Relaxed structures: Pa-3 CoS2(100) on P63/mmc Co(10-10)

2 cells of CoS2(100) on 6 of Co(10-10), with [01-1] along [1-210]; the film is strained by +2.8% and −5.0% in the plane and +1.2% along its normal. The learned potential PET-MAD placed the film on the substrate, for up to three pairs of terminations. DFT then relaxed up to 6 Å on each side of the interface, with the rest of the substrate held and the rest of the film rigid, and the same atoms of each slab alone.

The interface (92 Co and 40 S atoms), relaxed in r2SCAN+rVV10:
132
Lattice="7.3988 0 0 0 8.0053 0 0 0 38.4" pbc="T T F"
Co 1.233 3.002 6.588
Co 3.699 3.002 6.588
Co 6.166 3.002 6.588
Co 1.233 7.005 6.588
Co 3.699 7.005 6.588
Co 6.166 7.005 6.588
Co 0 1.001 7.3
Co 2.466 1.001 7.3
Co 4.933 1.001 7.3
Co 0 5.003 7.3
Co 2.466 5.003 7.3
Co 4.933 5.003 7.3
Co 0 3.002 8.724
Co 2.466 3.002 8.724
Co 4.933 3.002 8.724
Co 0 7.005 8.724
Co 2.466 7.005 8.724
Co 4.933 7.005 8.724
Co 1.233 1.001 9.436
Co 3.699 1.001 9.436
Co 6.166 1.001 9.436
Co 1.233 5.003 9.436
Co 3.699 5.003 9.436
Co 6.166 5.003 9.436
Co 1.233 3.002 10.86
Co 3.699 3.002 10.86
Co 6.166 3.002 10.86
Co 1.233 7.005 10.86
Co 3.699 7.005 10.86
Co 6.166 7.005 10.86
Co 0 1.001 11.572
Co 2.466 1.001 11.572
Co 4.933 1.001 11.572
Co 0 5.003 11.572
Co 2.466 5.003 11.572
Co 4.933 5.003 11.572
Co 0.008 2.997 12.989
Co 2.476 3.009 12.986
Co 4.955 2.993 12.981
Co 0.013 7.008 12.991
Co 2.479 6.999 12.994
Co 4.954 7.012 12.985
Co 1.227 1.009 13.709
Co 3.708 1.003 13.693
Co 6.173 1.001 13.725
Co 1.23 5.007 13.699
Co 3.71 5.011 13.699
Co 6.152 5.004 13.707
Co 1.234 3.006 15.136
Co 3.737 2.986 15.098
Co 6.185 3.019 15.145
Co 1.256 7.021 15.147
Co 3.759 7.022 15.12
Co 6.198 6.973 15.146
Co 2.498 1.005 15.807
Co 2.487 5.033 15.789
Co 7.391 5.009 15.822
Co 0.001 1.019 15.908
Co 4.984 1 15.882
Co 4.91 4.992 15.889
Co 2.511 3.063 17.152
Co 2.502 6.994 17.223
Co 4.99 2.95 17.264
Co 7.383 2.969 17.317
Co 0.089 7.045 17.298
Co 4.953 6.999 17.27
Co 1.24 5.03 17.817
Co 1.311 1.032 17.893
Co 3.761 1.042 17.921
Co 3.652 4.993 18.031
Co 6.131 5.009 17.952
Co 6.271 1.006 18.363
S 2.784 2.658 19.256
S 6.497 6.777 19.268
S 0.112 3.96 19.43
S 3.755 7.917 19.678
Co 4.657 5.953 20.148
Co 0.903 1.979 20.168
Co 4.601 1.966 20.23
Co 0.967 6.031 20.163
S 6.461 1.046 20.711
S 5.547 3.963 20.713
S 2.798 4.973 20.651
S 1.854 7.981 20.724
S 3.762 2.009 22.293
S 0.941 2.9 22.263
S 0.076 5.974 22.27
S 4.643 6.882 22.289
Co 6.471 0.004 22.884
Co 2.775 4.016 22.883
Co 6.451 3.996 22.869
Co 2.754 8.004 22.892
S 0.926 1.123 23.503
S 5.458 2.011 23.511
S 4.631 5.119 23.505
S 1.755 5.99 23.495
S 3.596 0 25.056
S 2.785 3.124 25.056
S 7.295 4.002 25.056
S 6.484 7.127 25.056
Co 0.935 2.001 25.666
Co 4.634 2.001 25.666
Co 0.935 6.004 25.666
Co 4.634 6.004 25.666
S 1.973 0 26.277
S 6.484 0.877 26.277
S 5.673 4.002 26.277
S 2.785 4.88 26.277
S 3.823 2.001 27.84
S 0.935 2.879 27.84
S 0.124 6.004 27.84
S 4.634 6.881 27.84
Co 2.785 0 28.451
Co 6.484 0 28.451
Co 2.785 4.002 28.451
Co 6.484 4.002 28.451
S 0.935 1.123 29.061
S 5.446 2.001 29.061
S 4.634 5.126 29.061
S 1.746 6.004 29.061
S 3.596 0 30.624
S 2.785 3.124 30.624
S 7.295 4.002 30.624
S 6.484 7.127 30.624
Co 0.935 2.001 31.235
Co 4.634 2.001 31.235
Co 0.935 6.004 31.235
Co 4.634 6.004 31.235
S 1.973 0 31.846
S 6.484 0.877 31.846
S 5.673 4.002 31.846
S 2.785 4.88 31.846

The strained slab of Pa-3 CoS2(100) alone (20 Co and 40 S atoms), relaxed in r2SCAN+rVV10:
60
Lattice="7.3988 0 0 0 8.0053 0 0 0 25.6" pbc="T T F"
S 2.894 2.811 6.553
S 0.043 3.723 6.561
S 6.594 6.814 6.553
S 3.743 7.726 6.561
Co 4.668 1.734 7.29
Co 1.028 1.805 7.284
Co 0.969 5.737 7.29
Co 4.727 5.808 7.284
S 6.555 0.636 7.724
S 5.712 3.753 7.722
S 2.855 4.638 7.724
S 2.013 7.756 7.722
S 3.858 1.741 9.43
S 0.999 2.639 9.42
S 0.158 5.743 9.43
S 4.699 6.642 9.42
Co 2.853 3.753 10.007
Co 6.541 3.751 10.003
Co 2.842 7.754 10.003
Co 6.552 7.756 10.007
S 1.005 0.861 10.618
S 5.543 1.752 10.625
S 4.705 4.864 10.618
S 1.844 5.755 10.625
S 2.864 2.869 12.189
S 7.375 3.747 12.189
S 6.564 6.872 12.189
S 3.676 7.75 12.189
Co 1.015 1.746 12.8
Co 4.714 1.746 12.8
Co 1.015 5.748 12.8
Co 4.714 5.748 12.8
S 6.564 0.622 13.411
S 5.752 3.747 13.411
S 2.864 4.625 13.411
S 2.053 7.75 13.411
S 3.903 1.746 14.973
S 1.015 2.624 14.973
S 0.203 5.748 14.973
S 4.714 6.626 14.973
Co 2.864 3.747 15.584
Co 6.564 3.747 15.584
Co 2.864 7.75 15.584
Co 6.564 7.75 15.584
S 1.015 0.868 16.195
S 5.525 1.746 16.195
S 4.714 4.871 16.195
S 1.826 5.748 16.195
S 2.864 2.869 17.758
S 7.375 3.747 17.758
S 6.564 6.872 17.758
S 3.676 7.75 17.758
Co 1.015 1.746 18.368
Co 4.714 1.746 18.368
Co 1.015 5.748 18.368
Co 4.714 5.748 18.368
S 6.564 0.622 18.979
S 5.752 3.747 18.979
S 2.864 4.625 18.979
S 2.053 7.75 18.979
